Relaxed structures from a DFT study of gaseous TaHCl; name: chlorohydridotantalum

They can include metastable forms and fragments. An ion may have rearranged or come apart. Learned potentials proposed many of the starting structures.

The neutral form of TaHCl (1 Cl, 1 H and 1 Ta atoms, quartet), relaxed in ωB97X-D3(BJ):
3
pbc="F F F"
Ta -0.13 0.486 -0.237
H -0.808 0.824 1.408
Cl 0.938 -1.31 -1.171

The cation of TaHCl (1 Cl, 1 H and 1 Ta atoms, charge +1, triplet), relaxed in ωB97X-D3(BJ):
3
pbc="F F F"
Ta 0.206 0.035 0.755
H 0.763 -1.318 -0.172
Cl -0.969 1.283 -0.584

The anion of TaHCl (1 Cl, 1 H and 1 Ta atoms, charge -1, triplet), relaxed in ωB97X-D3(BJ):
3
pbc="F F F"
Ta -0.081 0.106 0.108
H -0.993 1.242 1.285
Cl 1.073 -1.348 -1.394
